Relaxed point defects in C2B7N7 (Cm)

Each is one defect in a periodic cell, named by the atoms that it adds and removes. Nearby atoms may have rearranged, and its site needn't be the most stable one. Unless it was free, the lattice is the bulk crystal's, which may come from another functional.

One interstitial N atom (B63C18N64, charge -1), loosely relaxed in r2SCAN+rVV10:
145
Lattice="3.8211 0 7.834 -8.8023 0 4.1344 1.9105 -14.9845 3.917" pbc="T T T"
C -0.504 0.001 1.289
N -0.539 -2.457 1.356
B -0.844 -3.718 2.035
C -0.794 -1.217 1.965
C -1.358 -1.22 3.258
N -1.453 -6.243 3.35
N -1.407 -3.754 3.356
N -4.838 -1.239 3.515
B 1.867 -12.484 3.924
B 1.781 -9.985 3.92
B 1.811 -7.491 3.931
C -1.619 -0.007 3.902
B -1.759 -7.496 4.009
B -1.708 -4.997 4.018
B 1.871 -4.99 3.958
B -1.678 -2.498 3.993
B 1.941 -2.488 3.995
B -5.281 -4.984 4.097
B -5.184 -2.48 4.143
C -2.19 -0.02 5.24
N 1.351 -12.528 5.277
N 1.257 -10.01 5.26
N -2.31 -7.481 5.342
N 1.265 -7.498 5.265
N -2.278 -4.973 5.342
N 1.32 -4.995 5.29
N -2.26 -2.465 5.322
N 1.396 -2.499 5.327
N 1.416 0.001 5.348
N -2.264 -9.987 5.372
N -5.921 -7.49 5.39
N -5.838 -4.99 5.428
N -1.844 -12.447 5.549
N -5.753 -2.491 5.469
C 1.123 -13.765 5.89
B 1.027 -11.267 5.945
B 0.99 -8.755 5.926
B 1.017 -6.245 5.942
C -2.502 -1.222 5.931
B -6.215 -8.746 6.046
B -2.553 -8.743 6.019
B -2.566 -6.23 6.006
B -2.554 -3.718 6.005
B 1.084 -3.742 5.976
B 1.158 -1.243 6.015
B -2.319 -11.242 6.119
B -6.147 -6.241 6.077
B -6.07 -3.737 6.112
B -2.231 -13.698 6.155
B -5.989 -1.236 6.156
C 0.59 -13.774 7.198
C -3.079 -1.202 7.226
N 0.527 -11.233 7.291
N 0.446 -8.742 7.259
N -3.119 -6.235 7.34
N 0.459 -6.244 7.27
N -3.119 -3.739 7.328
N 0.533 -3.746 7.307
N -6.75 -11.227 7.391
N -2.922 -11.224 7.443
N -6.751 -8.737 7.386
N -3.087 -8.733 7.363
N -6.693 -6.241 7.412
N -6.626 -3.742 7.443
N 0.64 -1.253 7.357
N -2.843 -13.724 7.473
N -6.55 -1.244 7.484
B 0.293 -12.488 7.942
B 3.772 -12.487 7.903
B 0.201 -9.991 7.935
B 3.695 -9.993 7.863
B 0.168 -7.495 7.924
B 3.721 -7.487 7.855
B 0.216 -4.992 7.949
B 3.791 -4.988 7.868
B -3.388 -7.489 8.01
B -3.381 -4.986 8
B -3.377 -2.48 7.973
B 0.314 -2.489 7.998
C -3.12 -0.009 7.964
B -3.179 -14.969 8.109
B -3.188 -12.48 8.107
B -3.316 -9.988 8.05
N 3.153 -12.487 9.202
N -0.39 -10.006 9.247
N 3.096 -9.991 9.176
N -0.407 -7.493 9.244
N 3.155 -7.481 9.18
N 3.234 -4.971 9.197
N -0.225 -12.531 9.295
N -3.961 -7.477 9.336
N -3.922 -4.965 9.337
N -0.348 -4.991 9.276
N -0.244 -2.49 9.327
N -3.857 -2.441 9.344
N -3.781 -14.975 9.422
N -3.822 -12.478 9.406
N -3.931 -9.981 9.358
B 2.842 -8.741 9.837
C -0.415 -13.794 9.871
B 2.962 -13.737 9.92
B -0.621 -11.259 9.945
B 2.771 -11.252 9.854
B -0.707 -8.75 9.894
B -0.661 -6.241 9.92
B 2.922 -6.23 9.854
B -4.173 -11.236 10.041
B -4.24 -8.735 10.004
B -4.217 -6.224 9.999
B -4.157 -3.709 10.014
B -0.577 -3.734 9.961
C -4.066 -1.195 9.968
B -0.445 -1.224 10.02
B -4.08 -13.728 10.082
N 2.099 -11.252 11.121
N 2.408 -13.751 11.226
N -1.291 -11.196 11.21
N -1.326 -8.722 11.196
N 2.289 -8.742 11.166
N -1.229 -6.234 11.246
C -0.591 -13.865 11.282
N -4.789 -11.235 11.347
N -4.823 -8.735 11.325
N -4.773 -6.235 11.33
N -4.701 -3.744 11.344
N -1.142 -3.738 11.289
C -4.633 -1.203 11.264
N -4.665 -13.729 11.4
B 1.985 -10.013 11.821
B 2.275 -14.975 11.939
B 1.733 -12.558 11.868
B -1.615 -9.968 11.855
B -1.551 -7.483 11.889
B -4.954 -2.487 11.988
B -4.923 -14.977 12.074
N 0.166 -12.972 12.065
B -1.08 -12.299 12.137
C -1.798 -14.963 13.222
N -2.154 -9.995 13.201
N 1.8 -14.973 13.306
N -2.002 -12.502 13.272
C -2.153 -13.741 13.887
B -2.389 -11.25 13.896
C -2.747 -13.763 15.178
C -2.999 -14.974 15.829

One interstitial N atom (B63C18N64, charge -3), loosely relaxed in r2SCAN+rVV10:
145
Lattice="3.8211 0 7.834 -8.8023 0 4.1344 1.9105 -14.9845 3.917" pbc="T T T"
C -0.615 -0.008 1.246
N -0.632 -2.462 1.318
C -0.916 -1.22 1.923
B -0.881 -3.718 2.013
C -1.49 -1.229 3.211
N -1.445 -3.756 3.334
N -1.273 -8.719 3.431
N -1.351 -6.233 3.383
N -5.021 -1.255 3.446
C -1.783 -0.018 3.855
B 1.925 -12.5 3.953
B -1.677 -4.995 4.024
B 1.908 -5.008 3.981
B -1.767 -2.503 3.958
B 1.855 -2.491 3.97
B -1.581 -9.992 4.081
B -1.587 -7.487 4.072
B -5.238 -5.016 4.121
B -5.287 -2.496 4.109
C -2.382 -0.035 5.183
N 1.345 -12.543 5.286
N 1.429 -10.031 5.339
N 1.419 -7.522 5.339
N 1.349 -5.01 5.313
N -2.335 -2.479 5.289
N 1.275 -2.5 5.29
N -2.227 -12.48 5.421
N -2.096 -9.976 5.439
N -2.157 -7.477 5.397
N -2.241 -4.978 5.35
N -5.839 -2.506 5.445
N -5.746 -7.521 5.47
N -5.793 -5.014 5.456
N -5.814 -0.002 5.465
C 1.026 -13.779 5.86
C -2.633 -1.235 5.889
B 0.947 -1.229 5.939
B -2.543 -13.706 6.045
B 1.096 -11.285 5.995
B 1.152 -8.785 6.015
B 1.112 -6.268 5.989
B -2.477 -6.235 6.036
B -2.563 -3.725 5.996
B 1.032 -3.748 5.96
B -2.402 -11.249 6.105
B -5.995 -8.793 6.127
B -2.402 -8.747 6.08
B -6.035 -6.272 6.128
B -6.091 -3.753 6.111
B -6.098 -1.238 6.122
C 0.433 -13.79 7.145
C -3.153 -1.224 7.197
N 0.532 -11.261 7.308
N 0.602 -8.772 7.349
N 0.555 -6.261 7.32
N -3.112 -3.752 7.324
N 0.467 -3.75 7.288
N 0.358 -1.234 7.253
N -3.03 -13.738 7.411
N -2.964 -8.73 7.41
N -3.044 -6.235 7.362
N -6.652 -3.756 7.443
N -6.559 -11.253 7.46
N -2.873 -11.23 7.471
N -6.524 -8.767 7.48
N -6.585 -6.263 7.466
N -6.663 -1.248 7.453
B 3.756 -2.487 7.815
B 3.772 -14.962 7.907
B 0.136 -12.513 7.908
B 3.875 -12.464 7.945
B 3.813 -4.991 7.868
B 0.141 -2.479 7.931
B 0.31 -10.034 8.038
B -3.278 -7.493 8.049
B 0.311 -7.523 7.997
B -3.35 -4.992 8.009
B 0.236 -5.005 7.964
B -3.407 -2.49 7.954
B -3.346 -14.976 8.053
B -3.18 -12.488 8.139
B -6.812 -10.018 8.143
B -3.152 -9.989 8.136
B -6.823 -7.523 8.14
N 3.12 -14.97 9.197
N -0.502 -12.578 9.182
N 3.151 -12.47 9.199
N 3.336 -7.472 9.242
N 3.26 -4.97 9.2
N 3.344 -9.97 9.263
N -0.251 -7.522 9.323
N -3.906 -4.967 9.339
N -0.325 -5.011 9.294
N -3.959 -2.453 9.298
N -0.412 -2.502 9.264
N -0.202 -10.053 9.37
N -3.839 -7.473 9.376
N -3.641 -12.497 9.486
N -3.624 -9.965 9.479
C -0.771 -13.802 9.764
B 2.736 -13.705 9.845
B 2.975 -11.224 9.919
B 3.074 -8.734 9.923
B 3.025 -6.229 9.886
B -0.636 -3.751 9.942
C -4.216 -1.196 9.905
B -0.691 -1.229 9.925
B -0.522 -8.804 9.981
B -0.559 -6.273 9.971
B -4.139 -6.23 10.022
B -4.205 -3.709 9.99
B -4.053 -13.717 10.092
B -4.004 -8.748 10.081
B -0.567 -11.355 10.162
B -3.466 -11.242 10.341
N -1.974 -11.201 10.963
C -1.316 -13.787 11.076
N 1.99 -13.7 11.068
N 2.444 -11.206 11.226
C -4.759 -1.21 11.217
N -1.145 -8.777 11.286
N -1.109 -6.269 11.305
N -1.184 -3.761 11.279
N -4.755 -3.748 11.319
N -4.665 -13.73 11.41
N -4.558 -8.73 11.423
N -4.68 -6.235 11.359
N 0.076 -11.752 11.487
N -4.48 -11.235 11.495
C -1.522 -14.976 11.748
B 1.503 -12.329 11.725
B 1.889 -14.93 11.786
B -1.302 -12.393 11.801
B -1.597 -10.054 11.852
B -4.899 -7.495 12.049
B -1.377 -7.538 11.965
B -4.831 -10.003 12.096
C -2.021 -14.979 13.135
N 1.425 -14.974 13.163
N -1.9 -12.529 13.263
N -1.953 -10.036 13.273
C -2.229 -13.745 13.836
B -2.194 -11.295 13.953
C -2.792 -13.77 15.152
C -3.105 -14.979 15.784

One interstitial N atom (B63C18N64, charge -2, atomic moments summing to 0.7 μB), loosely relaxed in r2SCAN+rVV10:
145
Lattice="3.8211 0 7.834 -8.8023 0 4.1344 1.9105 -14.9845 3.917" pbc="T T T"
C -0.612 -0.003 1.239
N -0.634 -2.457 1.316
C -0.916 -1.216 1.916
B -0.883 -3.715 2.011
C -1.494 -1.226 3.203
N -1.447 -3.751 3.333
N -1.283 -8.718 3.425
N -1.354 -6.231 3.383
N -5.02 -1.254 3.45
C -1.791 -0.015 3.841
B 1.923 -12.495 3.949
B -1.679 -4.991 4.023
B 1.905 -5.006 3.988
B -1.768 -2.5 3.955
B 1.856 -2.493 3.973
B -1.595 -9.986 4.073
B -1.596 -7.483 4.068
B -5.243 -5.009 4.126
B -5.291 -2.495 4.112
C -2.389 -0.034 5.172
N 1.342 -12.539 5.281
N 1.429 -10.028 5.34
N 1.419 -7.52 5.347
N -2.244 -4.974 5.35
N 1.347 -5.01 5.318
N -2.333 -2.473 5.292
N 1.281 -2.502 5.295
N -2.207 -12.482 5.429
N -2.149 -9.981 5.415
N -2.175 -7.477 5.39
N -5.844 -2.504 5.446
N -5.767 -7.514 5.468
N -5.799 -5.01 5.459
N -5.811 0 5.467
C 1.024 -13.776 5.853
C -2.628 -1.232 5.886
B 0.968 -1.235 5.948
B 1.1 -11.281 5.993
B 1.156 -8.782 6.021
B 1.112 -6.267 5.997
B -2.486 -6.232 6.033
B 1.034 -3.75 5.966
B -2.564 -3.724 5.998
B -2.525 -13.716 6.057
B -2.402 -11.249 6.107
B -6.027 -8.775 6.129
B -2.432 -8.743 6.068
B -6.044 -6.263 6.134
B -6.097 -3.751 6.115
B -6.101 -1.239 6.122
C 0.422 -13.787 7.133
C -3.14 -1.216 7.201
N 0.536 -11.258 7.309
N 0.554 -6.263 7.327
N 0.469 -3.754 7.293
N -3.115 -3.746 7.325
N 0.385 -1.243 7.265
N -3.024 -13.737 7.414
N 0.608 -8.774 7.359
N -2.979 -8.731 7.401
N -3.052 -6.234 7.359
N -6.656 -3.755 7.446
N -6.575 -11.245 7.452
N -2.874 -11.231 7.469
N -6.533 -8.759 7.483
N -6.589 -6.259 7.471
N -6.66 -1.249 7.454
B 3.758 -2.487 7.815
B 3.786 -14.967 7.909
B 0.13 -12.51 7.89
B 3.812 -4.989 7.869
B 0.153 -2.488 7.94
B 0.327 -10.033 8.045
B -3.287 -7.49 8.045
B 0.313 -7.522 8.005
B -3.355 -4.99 8.007
B 0.234 -5.007 7.971
B -3.4 -2.487 7.959
B -3.344 -14.978 8.055
B -3.174 -12.488 8.14
B -6.821 -10.01 8.142
B -3.158 -9.986 8.131
B -6.827 -7.516 8.148
N 3.149 -14.975 9.205
N -0.517 -12.579 9.161
N 3.167 -12.472 9.203
N 3.333 -7.471 9.241
N 3.258 -4.967 9.2
N 3.333 -9.971 9.257
N -0.258 -7.527 9.329
N -3.907 -4.967 9.338
N -0.328 -5.014 9.299
N -3.946 -2.45 9.304
N -0.406 -2.504 9.271
N -0.183 -10.058 9.39
N -3.844 -7.474 9.373
N -3.624 -12.496 9.493
N -3.617 -9.965 9.479
C -0.769 -13.804 9.753
B 2.782 -13.715 9.85
B 2.973 -11.224 9.908
B 3.068 -8.731 9.918
B 3.024 -6.226 9.885
B -0.637 -3.753 9.948
C -4.196 -1.199 9.911
B -0.681 -1.235 9.934
B -0.541 -8.802 9.983
B -0.566 -6.272 9.975
B -4.143 -6.229 10.02
B -4.202 -3.711 9.993
B -4.046 -13.719 10.094
B -0.586 -11.359 10.112
B -4.009 -8.745 10.08
B -3.486 -11.239 10.331
N -1.94 -11.192 10.987
C -1.285 -13.788 11.073
N 2.065 -13.717 11.092
N 2.425 -11.204 11.218
C -4.75 -1.207 11.216
N -1.203 -8.767 11.273
N -1.116 -6.263 11.309
N -1.187 -3.758 11.283
N -4.754 -3.745 11.32
N -4.65 -13.731 11.414
N 0.115 -11.95 11.408
N -4.562 -8.73 11.422
N -4.681 -6.233 11.359
N -4.471 -11.236 11.497
B 1.608 -12.389 11.741
C -1.488 -14.974 11.766
B 1.936 -14.949 11.806
B -1.333 -12.393 11.828
B -1.717 -9.995 11.836
B -4.903 -7.491 12.047
B -1.404 -7.52 11.964
B -4.915 -12.468 12.08
B -4.837 -10.001 12.092
C -1.988 -14.976 13.148
N 1.452 -14.977 13.174
N -1.901 -12.519 13.263
N -2.018 -10.021 13.252
C -2.213 -13.745 13.841
B -2.231 -11.283 13.943
C -2.785 -13.764 15.149
C -3.096 -14.976 15.781

B in place of one C atom (B64C17N63, charge +3), loosely relaxed in r2SCAN+rVV10:
144
Lattice="3.8211 0 7.834 -8.8023 0 4.1344 1.9105 -14.9845 3.917" pbc="T T T"
C -0.524 -0.003 1.199
N -0.458 -2.435 1.426
C -0.781 -1.229 1.953
B -0.736 -3.734 2.117
C -1.325 -1.191 3.304
N -1.379 -6.232 3.403
N -1.272 -3.736 3.441
N -4.823 -1.238 3.531
B 1.839 -12.498 3.845
B 1.809 -9.999 3.905
C -1.933 -0.052 3.901
B -1.712 -7.482 4.048
B 1.863 -7.506 3.954
B 1.921 -5.007 3.99
B 1.944 -2.502 4.005
B 1.893 0 3.983
B -5.213 -5.006 4.137
B -1.602 -4.998 4.089
B -1.545 -2.501 4.084
B -5.162 -2.507 4.169
N 1.101 -12.575 5.11
N 1.209 -10.048 5.227
C -2.326 -0.034 5.25
N -2.357 -9.976 5.344
N 1.305 -7.521 5.287
N 1.376 -5.005 5.328
N -2.292 -12.471 5.374
N -5.83 -7.508 5.429
N -2.272 -7.478 5.374
N -2.169 -4.976 5.408
N -2.15 -2.463 5.4
N 1.413 -2.497 5.35
N -5.78 -5.003 5.461
N -5.75 -2.5 5.479
C 0.798 -13.816 5.598
N -1.671 -14.899 5.662
B 0.877 -11.298 5.814
B 0.99 -8.772 5.917
B -2.642 -11.206 6.014
B -2.599 -8.72 6.024
B 1.074 -6.262 5.972
B 1.144 -3.754 6.01
C -2.447 -1.26 5.997
B 1.166 -1.243 6.018
B -2.472 -13.665 6.114
B -6.124 -8.757 6.08
B -6.08 -6.258 6.112
B -2.499 -6.234 6.059
B -6.038 -3.757 6.138
B -2.432 -3.748 6.088
B -6.034 -1.251 6.145
B -0.382 -14.375 6.461
N 0.348 -11.308 7.172
N 0.431 -8.773 7.247
N -3.201 -11.227 7.336
N 0.522 -6.256 7.304
C -2.945 -1.239 7.312
N -3.083 -13.721 7.386
N -6.695 -11.245 7.379
N -6.693 -8.756 7.405
N -3.154 -8.731 7.352
N -6.637 -6.256 7.443
N -3.059 -6.241 7.384
N -2.976 -3.759 7.409
N 0.618 -3.739 7.358
N 0.705 -1.228 7.406
N -6.598 -3.752 7.467
N -6.604 -1.25 7.467
B 3.698 -12.484 7.859
B 0.115 -9.987 7.902
B 3.696 -9.978 7.865
B 0.204 -7.504 7.944
B 3.771 -7.483 7.896
B 3.865 -4.997 7.927
C -3.264 -0.032 7.937
B -3.457 -12.465 8.021
B 0.024 -12.313 8.011
B -3.463 -9.969 8.01
B -3.384 -7.484 8.036
B 0.298 -5.002 7.995
B -3.289 -14.981 8.087
B -3.293 -5.008 8.066
B -3.227 -2.523 8.055
B 0.421 -2.494 8.051
N 3.27 -14.982 9.244
N -0.488 -12.577 9.239
N 3.125 -12.484 9.188
N -0.427 -10.035 9.225
N 3.133 -9.981 9.193
N 3.217 -7.476 9.226
N -4.004 -12.478 9.342
N -4.011 -9.978 9.339
N -0.351 -7.511 9.269
N -0.261 -4.994 9.322
N 3.32 -4.963 9.263
C -3.791 -0.012 9.273
N -3.872 -14.982 9.387
N -3.936 -7.478 9.366
N -3.846 -4.977 9.393
N -3.783 -2.469 9.392
N -0.1 -2.474 9.402
C -0.709 -13.809 9.87
B 2.957 -13.735 9.882
B -0.732 -11.243 9.924
B 2.86 -11.227 9.852
B -0.661 -8.752 9.919
B 2.9 -8.725 9.873
B 2.998 -6.229 9.91
B -4.221 -13.733 10.025
B -4.293 -11.224 10.002
B -4.25 -8.724 10.019
B -0.586 -6.252 9.96
B -4.164 -6.232 10.049
B -0.483 -3.749 10.016
C -4.027 -1.242 9.975
B -4.084 -3.74 10.074
B -0.306 -1.265 10.131
C -1.162 -13.792 11.173
N -1.245 -11.245 11.239
N 2.3 -11.234 11.186
N -1.208 -8.752 11.246
N 2.335 -8.732 11.199
N -4.788 -13.734 11.347
N 2.464 -13.727 11.254
N -4.857 -11.232 11.326
N -4.805 -8.731 11.348
N -1.147 -6.251 11.284
N -1.07 -3.747 11.327
C -4.539 -1.23 11.289
N -4.716 -6.233 11.381
N -4.624 -3.746 11.406
B -1.477 -12.491 11.891
B 2.102 -12.471 11.87
B -1.497 -9.982 11.913
B 2.03 -9.973 11.851
B -1.454 -7.498 11.934
C -4.841 -0.015 11.885
B 2.417 -14.956 11.964
B -4.851 -2.5 12.034
N -1.999 -12.537 13.227
N -2.036 -10.017 13.239
C -2.204 -13.771 13.845
B -2.3 -11.263 13.9
C -2.745 -13.782 15.137

B in place of one N atom (B64C18N62, charge +2), loosely relaxed in r2SCAN+rVV10:
144
Lattice="3.8211 0 7.834 -8.8023 0 4.1344 1.9105 -14.9845 3.917" pbc="T T T"
N -0.449 -2.456 1.403
C -0.128 0 1.404
C -0.642 -1.248 2.036
B -0.793 -3.736 2.067
C -1.271 -1.223 3.288
N -1.386 -6.238 3.385
N -1.365 -3.75 3.378
N -5.209 -1.252 3.428
B -5.63 0 3.933
C -1.555 0 3.937
B 1.909 -9.987 3.97
B 1.912 -7.505 3.988
B -1.661 -5 4.045
B 1.928 -5.015 4.013
B -1.637 -2.507 4.012
B 1.93 -2.516 4.019
B 1.867 0 3.985
B -1.66 -9.983 4.07
B -1.667 -7.487 4.055
B -5.264 -5.015 4.131
B -5.426 -2.533 4.089
C -8.573 0.001 4.079
B -7.161 0.001 5.224
C -2.184 -0.001 5.242
N 1.462 -12.528 5.32
N 1.371 -10.013 5.304
N 1.357 -7.507 5.317
N 1.379 -5.005 5.343
N -2.239 -2.456 5.332
N -2.258 -12.49 5.407
N -2.234 -9.984 5.393
N -2.232 -7.479 5.379
N -2.236 -4.973 5.362
N -6.013 -2.553 5.404
N 1.422 -2.502 5.367
N 1.421 0 5.357
N -5.792 -7.515 5.456
N -5.791 -5.024 5.471
C -2.503 -1.226 5.929
B -2.596 -13.735 6.044
C 1.268 -13.736 5.952
B 1.118 -11.248 5.983
B 1.085 -8.753 5.976
B -2.509 -8.728 6.049
B 1.088 -6.257 5.993
B -2.511 -6.23 6.036
B 1.119 -3.755 6.018
B -2.526 -3.728 6.016
B -6.551 -1.387 6.009
B 1.148 -1.25 6.031
B -2.534 -11.227 6.051
B -6.077 -8.761 6.109
B -6.056 -6.272 6.138
B -6.113 -3.795 6.133
C 0.64 -13.762 7.204
C -3.084 -1.218 7.216
N -3.298 -13.732 7.344
N 0.547 -11.235 7.294
N 0.525 -8.747 7.301
N 0.523 -6.248 7.318
N -3.102 -3.748 7.33
N 0.546 -3.746 7.343
N -6.626 -11.24 7.425
N -3.124 -11.23 7.371
N -6.625 -8.752 7.442
N -3.064 -8.73 7.379
N -3.071 -6.235 7.362
N -6.7 -1.265 7.441
N 0.583 -1.247 7.365
N -6.608 -6.259 7.468
N -6.613 -3.765 7.48
B 0.274 -12.478 7.928
B 3.843 -12.468 7.935
B 3.841 -9.969 7.929
B 3.824 -7.48 7.906
B 3.819 -4.998 7.888
C -3.361 0 7.857
B -3.515 -12.451 8.005
B -3.353 -9.969 8.046
B 0.251 -9.984 7.961
B -3.334 -7.48 8.04
B 0.243 -7.497 7.972
B -3.361 -4.995 8.013
B 0.249 -5.002 7.989
B -3.387 -2.504 7.955
B 0.264 -2.498 8.009
B 0.271 0 8.017
B -6.824 -12.472 8.086
N -0.328 -12.529 9.249
N 3.268 -7.477 9.234
N 3.28 -4.971 9.222
C -3.924 0 9.203
N 3.335 -12.483 9.283
N -4.102 -12.432 9.319
N -0.324 -10.012 9.278
N 3.291 -9.98 9.259
N -0.321 -7.505 9.297
N -3.916 -4.967 9.343
N -0.324 -5 9.312
N -3.949 -2.46 9.295
N -0.348 -2.494 9.325
N -0.373 0 9.323
N -3.879 -9.961 9.386
N -3.881 -7.469 9.373
C -0.591 -13.758 9.845
B 3.06 -13.734 9.948
B -4.64 -13.597 9.925
B -0.614 -11.256 9.932
B 3.032 -11.229 9.934
B 3 -8.728 9.909
B 2.995 -6.231 9.893
C -4.186 -1.231 9.896
B -4.201 -11.189 10.049
B -0.599 -8.755 9.952
B -0.598 -6.257 9.967
B -4.167 -6.224 10.027
B -0.625 -3.756 9.97
B -4.196 -3.726 9.998
B -0.686 -1.249 9.962
B -4.144 -8.713 10.054
C -1.173 -13.766 11.133
N -1.19 -11.237 11.246
N 2.435 -8.736 11.234
C -4.629 -1.229 11.231
N 2.494 -13.737 11.281
N 2.459 -11.239 11.259
N -1.159 -8.75 11.279
N -1.154 -6.254 11.297
N -1.214 -3.754 11.289
N -4.717 -3.745 11.342
N -4.789 -13.72 11.358
N -4.699 -11.219 11.396
N -4.695 -8.725 11.384
N -4.715 -6.232 11.36
B -1.476 -12.48 11.871
B 2.176 -12.486 11.925
B -1.449 -9.99 11.928
B -1.424 -7.504 11.957
B -4.915 -2.512 12.003
N -2.037 -12.524 13.211
N -2.004 -10.017 13.258
C -2.275 -13.753 13.812
B -2.285 -11.258 13.914
C -2.718 -13.755 15.148

B in place of one N atom (B64C18N62, charge +4), loosely relaxed in r2SCAN+rVV10:
144
Lattice="3.8211 0 7.834 -8.8023 0 4.1344 1.9105 -14.9845 3.917" pbc="T T T"
C -0.493 -0.001 1.279
N -0.558 -2.46 1.356
B -0.86 -3.735 2.032
C -0.781 -1.238 1.965
C -1.303 -1.222 3.275
N -1.457 -6.236 3.36
N -1.414 -3.746 3.365
N -4.691 -1.252 3.58
B 1.907 -12.473 3.932
B 1.867 -9.978 3.959
B -1.74 -7.489 4.026
B 1.828 -7.497 3.953
B -1.715 -5.006 4.026
B 1.812 -5.012 3.957
B -1.643 -2.509 3.99
B 1.876 -2.527 4.011
B -5.29 -5.002 4.113
B -5.093 -2.507 4.183
B -4.619 -0.006 4.253
N 1.372 -12.525 5.283
N 1.319 -10.012 5.289
N 1.273 -7.504 5.281
N 1.238 -5.002 5.276
N 1.264 -2.501 5.301
N -2.264 -2.44 5.336
N 1.348 -0.001 5.34
N -2.248 -12.488 5.388
N -2.289 -9.987 5.365
N -5.862 -7.498 5.429
N -2.29 -7.481 5.358
N -5.859 -4.992 5.437
N -2.284 -4.967 5.353
N -5.65 -2.489 5.526
C 1.144 -13.747 5.888
B 0.98 -6.257 5.946
C -2.51 -1.243 5.892
B -2.514 -11.23 6.047
B 1.074 -11.248 5.96
B 1.023 -8.75 5.951
B -2.557 -8.733 6.028
B -2.559 -6.239 6.023
B 0.966 -3.764 5.951
B -2.579 -3.748 6.014
B 1.023 -1.256 5.981
B -2.397 -13.731 6.086
B -6.127 -8.743 6.097
B -6.148 -6.252 6.095
B -6.085 -3.768 6.134
B -4.418 -0.06 6.085
B -5.751 -1.385 6.386
C -3.32 -1.194 7.114
C 0.626 -13.76 7.2
N 0.528 -11.237 7.296
N 0.47 -8.748 7.284
N 0.425 -6.249 7.275
N -3.17 -3.743 7.318
N 0.396 -3.748 7.272
N 0.425 -1.249 7.288
N -6.646 -11.234 7.426
N -3.02 -11.247 7.404
N -6.681 -8.744 7.423
N -3.107 -8.742 7.361
N -6.713 -6.247 7.418
N -3.111 -6.239 7.352
N -6.676 -3.748 7.443
N -2.752 -13.736 7.508
N -6.51 -1.25 7.547
C 0.37 -14.982 7.843
B 3.8 -2.512 7.84
B 0.3 -12.474 7.921
B 3.821 -12.462 7.937
B 3.747 -9.977 7.879
B 0.176 -7.495 7.947
B 3.742 -7.489 7.869
B 0.144 -5.005 7.941
B 3.764 -5.005 7.869
B -3.524 -2.524 7.925
B 0.155 -2.506 7.95
B -3.349 -9.984 8.039
B 0.223 -9.977 7.954
B -3.385 -7.493 8.022
B -3.401 -5.009 8.012
B 0.203 0 7.969
B -3.14 -12.478 8.114
B -6.804 -0.002 8.214
C -0.224 -14.981 9.147
N 3.197 -12.486 9.221
N 3.168 -9.985 9.196
N 3.182 -7.481 9.196
N 3.213 -4.972 9.199
C -3.93 0 9.226
N -0.316 -12.54 9.272
N -0.344 -10.014 9.282
N -3.946 -7.486 9.347
N -0.375 -7.501 9.278
N -3.951 -4.975 9.336
N -0.398 -4.996 9.277
N -3.987 -2.455 9.29
N -0.364 -2.497 9.297
N -0.277 0 9.331
N -3.918 -9.994 9.363
N -3.686 -12.499 9.462
C -0.572 -13.735 9.823
B 2.947 -13.73 9.901
B -0.633 -11.231 9.948
B 2.896 -11.223 9.871
B -0.632 -8.743 9.947
B 2.898 -8.729 9.863
B -0.657 -6.25 9.943
B 2.922 -6.235 9.863
C -4.201 -1.237 9.919
B -4.22 -8.733 10.018
B -4.221 -6.241 10.01
B -0.633 -3.754 9.956
B -4.227 -3.741 10.001
B -0.505 -1.254 9.995
B -4.134 -11.219 10.063
B -3.802 -13.601 10.316
C -1.363 -13.777 11.054
N 2.349 -13.736 11.208
N 2.325 -11.236 11.192
N 2.339 -8.735 11.19
C -4.696 -1.221 11.237
N -1.224 -11.236 11.252
N -4.786 -8.74 11.34
N -1.187 -8.744 11.274
N -4.776 -6.24 11.337
N -1.212 -6.243 11.273
N -4.753 -3.751 11.333
N -1.149 -3.738 11.309
N -4.73 -11.241 11.369
N -4.557 -13.741 11.476
C -1.497 -14.979 11.819
B -1.576 -12.454 11.862
B 2.086 -12.479 11.872
B -1.469 -9.971 11.94
B 2.069 -9.979 11.861
B -1.478 -7.491 11.939
C -4.935 0.001 11.896
N -2.054 -12.528 13.221
N -2.024 -10.009 13.261
C -2.278 -13.747 13.843
B -2.298 -11.241 13.929
C -2.774 -13.762 15.159
